Relaxed structures from a DFT study of interstitial Si at the Si core of the basal 30° Shockley partial in SiC (P63mc)

They can include metastable forms and reference structures, such as a clean host or a free molecule. Learned potentials proposed many of the starting structures, and made any amorphous part.

The defect in the dipole's cell (C448Si449, charge -2), relaxed in r2SCAN:
897
Lattice="19.1785 -20.1684 -0.681 18.2296 20.1684 0.7312 0 0 12.3107" pbc="T T T"
Si 11.864 0.265 0.044
C 24.402 -2.759 0.148
Si 20.812 -2.192 0.125
C 15.385 -0.329 0.082
C 17.273 -17.957 0.195
Si 20.834 -17.334 0.2
C 20.894 -5.349 0.24
Si 19.105 -4.726 0.226
C 19.043 -2.831 0.153
Si 15.486 -2.218 0.189
C 15.553 -15.433 0.282
C 20.887 -15.443 0.252
Si 19.111 -14.81 0.261
C 19.14 -12.914 0.29
C 24.501 -12.932 0.318
Si 15.584 -12.288 0.321
Si 20.924 -12.291 0.293
C 15.593 -10.402 0.322
C 20.931 -10.4 0.304
Si 17.369 -9.771 0.301
Si 22.714 -9.764 0.326
C 17.361 -7.878 0.283
C 22.703 -7.867 0.318
Si 15.583 -7.26 0.296
Si 20.92 -7.241 0.284
C 15.56 -5.374 0.269
Si 13.781 -4.755 0.309
Si 24.495 -4.665 0.282
C 13.737 -2.862 0.273
Si 10.248 -2.318 0.336
C 13.806 -12.899 0.356
C 10.258 -10.385 0.42
C 26.288 -10.413 0.391
Si 12.037 -9.772 0.37
C 12.033 -7.889 0.352
Si 10.254 -7.284 0.413
Si 26.29 -7.203 0.404
C 10.249 -5.411 0.419
C 26.292 -5.29 0.381
Si 28.072 -9.771 0.46
C 28.07 -7.869 0.495
Si 8.479 -4.783 0.495
C 8.486 -2.905 0.536
C 31.698 -5.371 0.621
Si 29.92 -4.698 0.59
Si 8.666 0.247 0.593
C 3.224 -2.844 0.672
C 30.055 -2.84 0.716
Si 4.999 -2.221 0.654
Si 31.793 -2.207 0.729
C 5.075 -0.327 0.752
C 31.931 -0.301 0.837
Si 3.326 0.312 0.782
Si 35.427 0.318 0.846
Si 30.189 0.341 0.894
C 3.426 2.202 0.878
Si 7.048 2.786 0.941
C 27.525 -1.988 0.991
C 8.846 2.113 0.991
C 30.216 2.258 1.01
Si 33.737 2.842 0.96
C 7.089 4.681 0.999
Si 5.302 5.336 0.968
Si 7.112 7.857 1.046
Si 28.488 2.994 1.098
C 28.497 4.854 1.135
Si 10.696 5.295 1.125
Si 32.016 5.375 1.061
C 10.69 7.205 1.129
Si 24.993 0.44 1.218
Si 26.711 5.426 1.22
C 26.708 7.308 1.22
Si 12.473 7.849 1.208
Si 28.489 7.907 1.161
C 12.469 9.743 1.22
Si 24.927 10.404 1.221
C 24.93 12.285 1.22
C 24.973 2.326 1.251
Si 23.208 2.895 1.339
C 12.494 4.681 1.259
C 23.169 4.779 1.304
Si 16.073 5.35 1.325
Si 21.396 5.386 1.331
C 16.05 7.245 1.284
C 21.378 7.277 1.303
Si 17.825 7.879 1.303
Si 23.152 7.903 1.276
C 17.819 9.766 1.294
C 23.149 9.784 1.261
Si 14.252 10.387 1.268
Si 19.596 10.403 1.291
C 14.265 12.281 1.292
C 19.607 12.295 1.301
Si 12.483 12.916 1.265
Si 17.83 12.917 1.314
Si 23.16 12.912 1.268
C 17.861 14.805 1.349
C 23.177 14.794 1.302
Si 21.412 15.433 1.342
C 14.334 2.189 1.418
C 19.696 2.222 1.413
Si 12.52 2.785 1.352
Si 17.911 2.84 1.418
C 17.859 4.729 1.352
Si 16.086 15.439 1.353
C 16.146 17.333 1.417
Si 17.927 17.963 1.428
C 23.285 -0.276 1.464
Si 19.795 0.324 1.518
C 18.013 19.859 1.503
C 18.046 -0.319 1.565
Si 14.445 0.299 1.595
C 19.933 -17.959 1.725
Si 18.165 -17.331 1.743
C 16.387 -2.845 1.728
C 21.734 -2.815 1.688
Si 18.146 -2.208 1.68
Si 23.526 -2.164 1.675
C 12.657 -0.352 1.691
C 18.216 -15.44 1.794
Si 16.444 -14.807 1.822
Si 21.791 -14.817 1.8
C 21.818 -12.919 1.83
Si 18.251 -12.291 1.833
C 18.259 -10.402 1.838
Si 20.039 -9.768 1.838
C 14.694 -7.879 1.844
C 20.029 -7.873 1.824
Si 18.248 -7.252 1.814
C 18.223 -5.364 1.777
C 23.581 -5.346 1.808
Si 16.441 -4.738 1.789
Si 21.79 -4.712 1.772
Si 12.825 -2.234 1.804
C 16.471 -12.912 1.851
Si 12.925 -12.274 1.906
Si 23.606 -12.297 1.854
C 12.928 -10.394 1.901
C 23.609 -10.403 1.872
Si 14.703 -9.771 1.863
Si 25.395 -9.766 1.92
C 25.389 -7.861 1.931
Si 12.914 -7.265 1.879
Si 23.601 -7.236 1.858
C 12.893 -5.378 1.864
Si 11.113 -4.757 1.941
C 11.064 -2.831 1.949
Si 9.365 -9.772 1.968
C 9.363 -7.894 1.958
Si 7.59 -7.274 2.019
C 7.599 -5.398 2.044
Si 27.266 -4.782 1.964
Si 28.998 -7.268 2.056
C 29.039 -5.412 2.085
Si 5.84 -4.748 2.106
C 27.486 -2.985 2.139
Si 7.665 -2.259 2.118
Si 32.595 -4.722 2.184
C 5.878 -2.855 2.167
Si 2.351 -2.208 2.223
Si 29.137 -2.15 2.228
C 7.826 -0.367 2.196
Si 27.861 0.599 2.21
C 32.68 -2.828 2.275
Si 34.452 -2.204 2.294
C 2.425 -0.313 2.3
Si 0.67 0.318 2.324
Si 6.025 0.287 2.28
C 34.543 -0.306 2.38
Si 32.776 0.322 2.413
C 6.125 2.173 2.448
Si 4.343 2.818 2.433
C 29.439 -0.276 2.465
C 32.852 2.22 2.498
C 4.393 4.71 2.49
Si 9.778 2.726 2.621
Si 31.093 2.861 2.558
C 9.789 4.641 2.628
C 31.128 4.757 2.607
Si 7.999 5.306 2.563
C 8.008 7.214 2.589
C 27.655 2.414 2.66
Si 29.37 5.422 2.677
C 29.378 7.304 2.692
Si 9.793 7.844 2.658
C 9.792 9.742 2.688
Si 25.86 2.896 2.791
C 25.827 4.791 2.779
Si 13.392 5.327 2.8
Si 24.056 5.401 2.828
C 13.375 7.225 2.764
C 18.717 7.259 2.847
C 24.042 7.29 2.811
Si 15.153 7.865 2.813
Si 20.49 7.892 2.841
Si 25.818 7.908 2.765
C 15.147 9.754 2.812
C 20.485 9.777 2.828
C 25.815 9.784 2.751
Si 11.581 10.375 2.756
Si 16.926 10.395 2.832
Si 22.262 10.407 2.805
C 11.597 12.263 2.789
C 16.94 12.289 2.849
C 22.27 12.295 2.81
Si 15.159 12.914 2.841
Si 20.497 12.917 2.841
Si 26.115 -0.383 2.941
C 11.603 2.134 2.895
C 22.349 2.247 2.908
Si 15.234 2.824 2.945
Si 20.571 2.853 2.937
C 15.186 4.712 2.865
C 20.519 4.744 2.882
Si 18.74 5.364 2.883
C 15.194 14.802 2.879
C 20.522 14.803 2.875
Si 18.753 15.437 2.897
Si 22.438 0.346 3.016
C 17.029 2.208 2.966
C 18.804 17.33 2.957
C 15.394 -0.334 3.125
C 20.686 -0.305 3.075
Si 17.14 0.311 3.079
C 19.044 -2.832 3.232
Si 20.816 -2.197 3.202
C 17.275 -17.956 3.275
Si 20.835 -17.335 3.275
C 20.888 -15.444 3.329
Si 19.112 -14.811 3.338
C 15.56 -5.375 3.342
C 20.894 -5.356 3.316
Si 19.106 -4.727 3.303
C 13.737 -2.866 3.329
C 24.435 -2.87 3.272
Si 15.486 -2.222 3.253
Si 11.787 0.254 3.292
C 15.555 -15.433 3.361
C 13.808 -12.899 3.435
C 19.14 -12.915 3.368
C 24.498 -12.93 3.395
Si 15.585 -12.288 3.397
Si 20.924 -12.292 3.37
C 15.593 -10.402 3.396
C 20.93 -10.402 3.381
Si 12.037 -9.773 3.446
Si 17.369 -9.772 3.377
Si 22.714 -9.768 3.403
C 12.033 -7.889 3.429
C 17.361 -7.879 3.358
C 22.704 -7.87 3.396
Si 15.583 -7.26 3.372
Si 20.92 -7.245 3.361
Si 13.782 -4.757 3.38
Si 24.469 -4.746 3.362
Si 26.338 -2.475 3.441
C 10.257 -10.384 3.498
C 26.288 -10.418 3.47
Si 28.075 -9.785 3.542
Si 10.253 -7.285 3.481
Si 26.288 -7.251 3.497
C 10.248 -5.414 3.489
C 26.288 -5.369 3.484
C 28.077 -7.889 3.574
Si 8.477 -4.789 3.583
C 8.473 -2.916 3.646
Si 10.227 -2.316 3.596
C 31.698 -5.365 3.702
Si 29.919 -4.704 3.658
C 3.225 -2.843 3.744
Si 5.001 -2.221 3.723
C 30.029 -2.814 3.792
Si 31.793 -2.195 3.832
C 5.085 -0.327 3.795
Si 3.33 0.311 3.84
Si 8.591 0.262 3.842
Si 35.431 0.319 3.929
C 31.909 -0.293 3.967
Si 30.15 0.36 4.024
C 3.429 2.201 3.952
Si 7.034 2.801 4.026
Si 33.739 2.843 4.041
Si 5.298 5.34 4.046
C 8.81 2.137 4.087
C 30.221 2.255 4.115
C 7.081 4.691 4.079
Si 32.018 5.375 4.14
Si 7.11 7.854 4.123
C 10.215 -0.507 4.158
Si 28.482 2.934 4.202
C 28.491 4.816 4.232
Si 10.698 5.294 4.199
C 10.691 7.204 4.206
Si 28.489 7.909 4.239
C 12.5 4.685 4.33
Si 26.715 5.418 4.298
C 26.71 7.303 4.296
Si 12.474 7.845 4.29
C 12.471 9.737 4.305
C 23.149 9.783 4.337
Si 14.252 10.386 4.347
Si 24.927 10.404 4.298
C 24.93 12.287 4.296
Si 12.484 12.914 4.342
Si 23.16 12.912 4.344
C 24.968 2.307 4.388
Si 12.533 2.795 4.424
Si 23.207 2.889 4.431
C 17.857 4.727 4.43
C 23.17 4.775 4.384
Si 16.071 5.349 4.403
Si 21.397 5.384 4.408
C 16.049 7.244 4.363
C 21.379 7.275 4.38
Si 17.825 7.878 4.381
Si 23.153 7.902 4.352
C 17.818 9.766 4.372
Si 19.596 10.402 4.37
C 14.266 12.282 4.372
C 19.607 12.294 4.38
Si 17.831 12.916 4.393
C 17.863 14.804 4.429
C 23.177 14.795 4.375
Si 16.089 15.438 4.434
Si 21.412 15.433 4.417
C 14.351 2.19 4.489
C 19.692 2.22 4.491
Si 17.908 2.837 4.495
C 16.156 17.332 4.505
Si 17.933 17.963 4.511
C 18.026 -0.319 4.643
C 23.288 -0.298 4.594
Si 19.783 0.322 4.597
Si 25.001 0.421 4.626
C 18.015 19.859 4.585
C 12.841 -0.367 4.747
Si 14.53 0.297 4.656
C 19.937 -17.96 4.803
Si 18.168 -17.331 4.822
C 16.374 -2.842 4.804
C 21.72 -2.827 4.765
Si 18.135 -2.208 4.754
Si 23.505 -2.194 4.752
C 18.217 -15.44 4.872
Si 16.445 -14.807 4.9
Si 21.787 -14.814 4.878
C 16.471 -12.911 4.929
C 21.815 -12.919 4.908
Si 18.251 -12.291 4.911
Si 23.603 -12.3 4.932
C 18.258 -10.402 4.916
Si 14.708 -9.776 4.941
Si 20.038 -9.77 4.916
C 14.705 -7.892 4.921
C 20.027 -7.874 4.901
Si 18.246 -7.253 4.891
Si 23.596 -7.251 4.948
C 12.927 -5.417 4.941
C 18.218 -5.365 4.853
C 23.572 -5.367 4.905
Si 16.434 -4.737 4.866
Si 21.782 -4.723 4.85
Si 12.87 -2.261 4.878
Si 12.926 -12.272 4.984
C 12.93 -10.392 4.978
C 23.605 -10.409 4.952
Si 9.366 -9.766 5.045
Si 25.392 -9.779 5.003
C 9.366 -7.886 5.036
C 25.382 -7.883 5.019
Si 12.931 -7.285 4.957
Si 11.154 -4.837 5.015
C 11.165 -3.008 5.018
C 27.235 -2.862 5.041
Si 7.589 -7.275 5.097
Si 28.978 -7.247 5.131
C 7.591 -5.402 5.124
Si 27.211 -4.742 5.052
C 28.999 -5.359 5.162
Si 5.83 -4.754 5.185
C 5.846 -2.868 5.246
Si 7.602 -2.251 5.2
Si 32.595 -4.725 5.265
Si 2.359 -2.208 5.303
Si 29.057 -2.183 5.275
C 7.614 -0.358 5.297
C 32.678 -2.834 5.357
Si 34.453 -2.204 5.375
C 2.445 -0.313 5.377
Si 0.68 0.316 5.403
Si 5.929 0.303 5.372
C 29.169 -0.275 5.515
C 34.55 -0.306 5.461
Si 32.792 0.327 5.495
C 6.101 2.187 5.528
Si 4.332 2.83 5.514
C 32.857 2.223 5.581
Si 31.1 2.867 5.642
C 4.387 4.717 5.569
Si 8.001 5.307 5.64
C 27.583 2.375 5.748
Si 9.797 2.739 5.688
C 9.795 4.648 5.705
C 31.132 4.76 5.688
Si 29.375 5.425 5.75
C 8.008 7.213 5.668
Si 9.794 7.842 5.738
C 13.373 7.223 5.845
C 29.38 7.306 5.767
Si 25.819 7.911 5.841
C 9.791 9.739 5.77
C 25.816 9.787 5.828
Si 11.575 10.383 5.834
C 10.242 -0.516 5.898
Si 25.832 2.949 5.879
C 15.184 4.712 5.946
C 25.823 4.819 5.861
Si 13.39 5.324 5.882
Si 24.05 5.41 5.907
C 18.718 7.259 5.925
C 24.041 7.296 5.889
Si 15.152 7.864 5.892
Si 20.491 7.89 5.918
C 15.146 9.755 5.892
C 20.485 9.776 5.906
Si 16.926 10.395 5.91
Si 22.262 10.407 5.882
C 11.582 12.281 5.866
C 16.938 12.289 5.927
C 22.271 12.296 5.887
Si 15.158 12.914 5.921
Si 20.498 12.918 5.919
C 11.634 2.152 5.954
C 17.024 2.207 6.047
C 22.337 2.236 5.987
Si 15.229 2.823 6.025
Si 20.565 2.852 6.015
C 20.519 4.743 5.959
Si 18.74 5.364 5.961
C 15.193 14.802 5.959
C 20.524 14.804 5.953
Si 18.754 15.438 5.977
C 18.809 17.331 6.039
C 25.931 -0.294 6.083
Si 22.407 0.334 6.105
Si 27.583 0.547 6.112
C 15.383 -0.33 6.235
C 20.664 -0.311 6.158
Si 11.865 0.265 6.199
Si 17.133 0.312 6.176
C 19.032 -2.836 6.305
C 24.418 -2.814 6.336
Si 15.485 -2.219 6.343
Si 20.797 -2.201 6.275
C 17.276 -17.956 6.354
Si 20.835 -17.334 6.355
C 15.556 -15.432 6.44
C 20.888 -15.444 6.407
Si 19.112 -14.81 6.416
C 19.14 -12.915 6.446
Si 20.923 -12.293 6.448
C 17.361 -7.879 6.437
Si 20.916 -7.248 6.44
C 15.559 -5.375 6.423
C 20.887 -5.359 6.395
Si 19.1 -4.73 6.38
Si 24.47 -4.714 6.438
C 13.736 -2.862 6.427
Si 26.21 -2.16 6.383
C 13.809 -12.898 6.513
C 24.5 -12.933 6.474
Si 15.586 -12.287 6.477
C 15.593 -10.401 6.477
C 20.929 -10.403 6.46
Si 12.038 -9.771 6.525
Si 17.369 -9.772 6.456
Si 22.711 -9.771 6.484
C 12.034 -7.888 6.507
C 22.698 -7.876 6.48
Si 15.583 -7.26 6.451
Si 13.78 -4.755 6.463
Si 10.248 -2.318 6.491
C 10.258 -10.381 6.575
C 26.288 -10.419 6.551
Si 28.072 -9.777 6.619
Si 10.254 -7.283 6.568
Si 26.278 -7.241 6.571
C 10.25 -5.411 6.574
C 26.266 -5.35 6.551
Si 8.48 -4.783 6.65
C 28.068 -7.873 6.651
Si 29.9 -4.702 6.738
C 8.486 -2.905 6.691
Si 8.666 0.247 6.748
C 31.682 -5.357 6.778
C 3.226 -2.844 6.829
C 29.953 -2.809 6.826
Si 5 -2.221 6.81
Si 31.76 -2.2 6.888
C 5.077 -0.327 6.907
Si 3.328 0.312 6.938
C 31.885 -0.299 7.009
Si 35.43 0.319 7.008
C 3.427 2.202 7.033
Si 30.133 0.331 7.073
C 8.846 2.112 7.146
Si 7.049 2.786 7.096
Si 33.741 2.843 7.122
Si 5.301 5.335 7.123
C 30.201 2.242 7.174
C 7.089 4.681 7.155
Si 32.019 5.377 7.219
Si 7.112 7.853 7.203
Si 28.475 2.967 7.272
C 28.492 4.834 7.299
Si 10.696 5.294 7.282
C 10.69 7.205 7.287
Si 28.491 7.913 7.316
C 24.982 2.268 7.438
C 12.494 4.68 7.415
Si 26.716 5.437 7.375
C 16.05 7.246 7.441
C 26.712 7.315 7.373
Si 12.472 7.851 7.368
Si 23.152 7.904 7.43
C 12.467 9.746 7.383
C 23.149 9.784 7.415
Si 14.249 10.389 7.425
Si 19.596 10.403 7.447
Si 24.927 10.404 7.376
C 14.259 12.287 7.449
C 24.93 12.286 7.374
Si 12.475 12.922 7.421
Si 23.16 12.912 7.423
Si 12.52 2.785 7.508
Si 23.211 2.873 7.502
C 17.857 4.729 7.507
C 23.175 4.765 7.46
Si 16.072 5.351 7.481
Si 21.399 5.379 7.486
C 21.38 7.273 7.458
Si 17.825 7.879 7.458
C 17.818 9.767 7.45
C 19.607 12.295 7.457
Si 17.83 12.917 7.471
C 17.86 14.805 7.506
C 23.177 14.794 7.457
Si 16.086 15.439 7.514
Si 21.413 15.433 7.497
Si 25.052 0.358 7.578
C 14.334 2.189 7.573
C 19.686 2.221 7.568
Si 17.906 2.84 7.572
C 16.15 17.332 7.585
Si 17.93 17.963 7.59
C 18.033 -0.321 7.721
C 23.308 -0.29 7.655
Si 14.444 0.298 7.75
Si 19.777 0.323 7.676
C 18.015 19.859 7.663
C 21.697 -2.823 7.833
Si 18.136 -2.21 7.833
Si 23.467 -2.182 7.821
C 12.655 -0.352 7.846
C 19.936 -17.959 7.881
Si 18.168 -17.329 7.899
C 18.22 -5.365 7.933
Si 16.438 -4.739 7.944
Si 21.773 -4.719 7.926
C 16.381 -2.846 7.882
C 27.191 -2.728 7.946
C 18.218 -15.438 7.95
Si 16.447 -14.805 7.978
Si 21.791 -14.817 7.956
C 16.473 -12.911 8.007
C 21.817 -12.92 7.986
Si 18.251 -12.29 7.989
Si 23.604 -12.299 8.01
C 18.259 -10.401 7.994
C 23.606 -10.407 8.03
Si 14.703 -9.77 8.018
Si 20.038 -9.768 7.995
C 14.695 -7.878 7.999
C 20.027 -7.873 7.981
Si 12.914 -7.264 8.035
Si 18.247 -7.252 7.97
Si 23.594 -7.238 8.022
C 12.893 -5.377 8.019
C 23.566 -5.346 7.975
Si 12.824 -2.234 7.96
Si 12.926 -12.271 8.061
C 12.929 -10.392 8.056
Si 9.365 -9.769 8.123
Si 25.391 -9.771 8.08
C 9.363 -7.892 8.113
C 25.378 -7.873 8.093
Si 11.113 -4.757 8.096
Si 27.182 -4.658 8.079
C 11.064 -2.831 8.104
Si 7.59 -7.273 8.174
Si 28.962 -7.219 8.211
C 7.599 -5.397 8.199
C 28.971 -5.322 8.237
Si 5.84 -4.748 8.262
Si 32.578 -4.718 8.346
C 5.879 -2.855 8.322
Si 7.665 -2.259 8.273
C 32.634 -2.826 8.428
Si 2.353 -2.208 8.38
Si 29.046 -2.173 8.383
Si 34.428 -2.203 8.449
C 7.827 -0.367 8.352
Si 6.026 0.287 8.436
C 2.427 -0.313 8.455
C 34.529 -0.306 8.533
Si 0.674 0.318 8.48
Si 27.624 0.552 8.477
C 29.263 -0.291 8.618
Si 32.76 0.321 8.573
C 6.125 2.173 8.603
Si 4.343 2.819 8.589
C 4.394 4.71 8.647
C 32.847 2.219 8.652
Si 31.088 2.856 8.716
Si 7.999 5.307 8.719
C 8.008 7.214 8.747
C 27.608 2.382 8.832
Si 9.778 2.726 8.777
C 9.789 4.641 8.784
C 31.128 4.755 8.759
Si 29.373 5.424 8.83
C 29.38 7.306 8.844
Si 9.792 7.847 8.816
C 9.788 9.748 8.848
Si 25.844 2.949 8.935
C 25.828 4.821 8.924
C 13.374 7.228 8.921
Si 25.819 7.913 8.919
C 25.815 9.787 8.906
Si 11.569 10.394 8.912
C 11.57 12.297 8.944
C 15.185 4.713 9.02
C 20.517 4.745 9.036
Si 13.391 5.329 8.956
Si 18.738 5.366 9.038
Si 24.052 5.41 8.981
C 18.717 7.26 9.002
C 24.041 7.296 8.965
Si 15.152 7.867 8.969
Si 20.49 7.891 8.995
C 15.145 9.758 8.969
C 20.485 9.776 8.982
Si 16.925 10.397 8.988
Si 22.262 10.408 8.96
C 16.935 12.292 9.004
C 22.27 12.295 8.965
Si 15.152 12.918 8.999
Si 20.497 12.918 8.996
C 15.183 14.807 9.036
C 20.522 14.803 9.031
C 26.017 -0.231 9.081
C 11.603 2.134 9.051
C 17.025 2.208 9.122
C 22.332 2.243 9.057
Si 15.232 2.825 9.101
Si 20.561 2.855 9.089
Si 18.754 15.437 9.053
C 18.807 17.33 9.115
C 20.666 -0.306 9.226
Si 17.132 0.312 9.235
Si 22.411 0.344 9.17
C 15.389 -0.334 9.281
C 17.275 -17.955 9.427
Si 20.836 -17.334 9.431
C 19.031 -2.833 9.386
C 24.39 -2.783 9.374
Si 15.485 -2.222 9.409
Si 20.794 -2.195 9.353
Si 26.183 -2.121 9.351
Si 11.787 0.254 9.448
C 15.556 -15.431 9.514
C 20.888 -15.443 9.485
Si 19.113 -14.81 9.494
C 19.141 -12.914 9.524
Si 20.925 -12.29 9.526
C 20.931 -10.4 9.537
Si 17.369 -9.771 9.533
C 17.361 -7.878 9.515
Si 15.583 -7.26 9.529
Si 20.918 -7.242 9.519
C 15.56 -5.375 9.499
C 20.89 -5.352 9.476
Si 13.781 -4.757 9.536
Si 19.1 -4.727 9.46
Si 24.468 -4.684 9.504
C 13.736 -2.867 9.485
C 13.809 -12.898 9.588
C 24.499 -12.929 9.551
Si 15.586 -12.287 9.552
C 15.593 -10.401 9.552
C 26.288 -10.411 9.628
Si 12.038 -9.77 9.601
Si 22.714 -9.764 9.562
C 12.034 -7.888 9.585
C 22.702 -7.865 9.558
Si 10.254 -7.284 9.637
Si 26.279 -7.212 9.635
C 10.248 -5.413 9.645
C 26.263 -5.316 9.597
C 10.258 -10.38 9.652
Si 28.071 -9.765 9.696
C 28.064 -7.858 9.728
Si 8.477 -4.789 9.739
Si 29.881 -4.663 9.828
C 8.474 -2.916 9.802
Si 10.227 -2.316 9.752
C 31.67 -5.352 9.857
C 3.227 -2.843 9.9
C 29.894 -2.799 9.946
Si 5.002 -2.221 9.879
Si 31.698 -2.2 9.982
C 5.086 -0.327 9.951
Si 3.332 0.312 9.995
Si 8.592 0.262 9.998
C 31.869 -0.297 10.099
Si 35.43 0.319 10.078
C 3.429 2.201 10.108
Si 30.1 0.328 10.17
C 8.81 2.137 10.243
Si 7.035 2.801 10.182
Si 33.739 2.844 10.193
C 7.081 4.691 10.235
Si 5.298 5.341 10.202
C 10.215 -0.507 10.314
C 30.203 2.241 10.252
Si 32.019 5.376 10.292
Si 7.112 7.858 10.281
Si 28.473 2.938 10.354
C 28.49 4.822 10.374
Si 10.698 5.296 10.355
Si 26.716 5.432 10.45
C 10.69 7.207 10.362
C 26.711 7.312 10.45
Si 12.472 7.853 10.444
Si 28.49 7.915 10.392
Si 25.064 0.459 10.529
C 24.968 2.334 10.475
C 12.499 4.685 10.486
C 23.167 4.78 10.535
C 16.049 7.245 10.517
C 21.378 7.278 10.535
Si 17.825 7.879 10.535
Si 23.151 7.905 10.507
C 12.465 9.751 10.459
C 17.818 9.767 10.526
C 23.149 9.785 10.493
Si 14.248 10.392 10.502
Si 19.596 10.403 10.524
Si 24.927 10.405 10.453
C 14.254 12.29 10.527
C 19.607 12.295 10.534
C 24.931 12.287 10.451
Si 12.468 12.931 10.5
Si 17.83 12.917 10.547
Si 23.16 12.912 10.499
C 23.178 14.795 10.53
C 14.35 2.191 10.646
C 19.687 2.222 10.646
Si 12.533 2.795 10.58
Si 23.202 2.895 10.567
C 17.856 4.729 10.585
Si 16.071 5.35 10.558
Si 21.395 5.387 10.562
C 17.86 14.805 10.582
Si 16.085 15.439 10.587
Si 21.413 15.433 10.572
C 23.325 -0.263 10.693
Si 19.771 0.324 10.749
Si 17.905 2.839 10.651
C 16.147 17.332 10.65
Si 17.928 17.963 10.662
C 18.014 19.859 10.736
C 18.018 -0.318 10.798
Si 14.529 0.298 10.813
C 21.706 -2.811 10.908
C 27.055 -2.731 10.858
Si 18.134 -2.207 10.914
Si 23.474 -2.154 10.881
C 12.841 -0.367 10.903
C 19.936 -17.96 10.958
Si 18.167 -17.331 10.975
C 18.217 -15.439 11.027
Si 21.788 -14.812 11.034
Si 18.246 -7.251 11.048
C 18.218 -5.363 11.011
Si 16.434 -4.737 11.023
Si 21.785 -4.708 11.005
C 16.374 -2.842 10.962
Si 12.87 -2.261 11.034
Si 16.445 -14.807 11.055
C 16.471 -12.91 11.084
C 21.817 -12.916 11.064
Si 12.926 -12.27 11.137
Si 18.251 -12.29 11.067
Si 23.606 -12.295 11.088
C 12.93 -10.39 11.133
C 18.259 -10.401 11.072
C 23.61 -10.401 11.107
Si 14.708 -9.775 11.096
Si 20.038 -9.767 11.073
C 14.705 -7.891 11.077
C 20.027 -7.871 11.059
Si 12.931 -7.285 11.113
Si 23.601 -7.221 11.099
C 12.927 -5.417 11.097
C 23.583 -5.325 11.055
Si 27.155 -4.61 11.134
Si 9.367 -9.767 11.201
Si 25.394 -9.759 11.156
C 9.366 -7.886 11.191
C 25.386 -7.852 11.167
Si 11.154 -4.837 11.171
C 11.165 -3.008 11.174
Si 7.589 -7.275 11.253
Si 28.957 -7.204 11.291
C 7.591 -5.403 11.28
C 28.958 -5.304 11.321
Si 5.83 -4.754 11.34
Si 32.587 -4.724 11.415
C 5.846 -2.868 11.402
Si 7.602 -2.25 11.355
C 32.659 -2.834 11.484
Si 2.358 -2.208 11.456
Si 34.439 -2.204 11.513
C 7.614 -0.358 11.453
C 2.444 -0.313 11.531
Si 5.929 0.303 11.527
C 34.548 -0.307 11.6
Si 0.678 0.317 11.556
Si 32.789 0.324 11.628
Si 28.799 -2.124 11.723
C 29.192 -0.246 11.676
C 6.101 2.187 11.684
C 32.855 2.223 11.724
Si 4.332 2.831 11.669
C 4.387 4.718 11.725
Si 9.797 2.739 11.844
Si 31.097 2.864 11.781
C 31.13 4.761 11.833
Si 8.001 5.308 11.795
C 8.008 7.216 11.824
C 27.589 2.411 11.889
C 9.795 4.649 11.86
Si 29.375 5.433 11.896
C 29.38 7.311 11.917
Si 9.793 7.848 11.892
C 9.788 9.748 11.922
C 25.896 -0.114 12.003
Si 25.835 2.959 11.998
C 25.82 4.829 12.003
Si 13.39 5.325 12.036
C 13.373 7.224 11.997
C 24.039 7.3 12.042
Si 15.152 7.865 12.045
Si 25.818 7.911 11.997
C 15.146 9.755 12.044
C 25.816 9.788 11.984
Si 11.568 10.396 11.989
Si 22.262 10.408 12.038
C 11.567 12.3 12.023
C 22.271 12.297 12.043
C 10.242 -0.516 12.054
C 11.634 2.152 12.11
C 22.341 2.249 12.133
C 15.184 4.712 12.101
C 20.518 4.747 12.114
Si 18.739 5.366 12.115
Si 24.047 5.416 12.059
C 18.717 7.26 12.08
Si 20.49 7.893 12.073
C 20.485 9.777 12.06
Si 16.926 10.396 12.064
C 16.937 12.29 12.081
Si 15.156 12.916 12.074
Si 20.498 12.918 12.073
C 15.19 14.803 12.11
C 20.523 14.804 12.108
Si 18.754 15.438 12.13
Si 26.112 -1.95 12.238
Si 22.414 0.346 12.225
Si 27.609 0.571 12.245
C 17.026 2.208 12.204
Si 15.23 2.823 12.181
Si 20.567 2.856 12.167
C 18.807 17.332 12.189
C 20.67 -0.305 12.292
Si 17.135 0.313 12.333
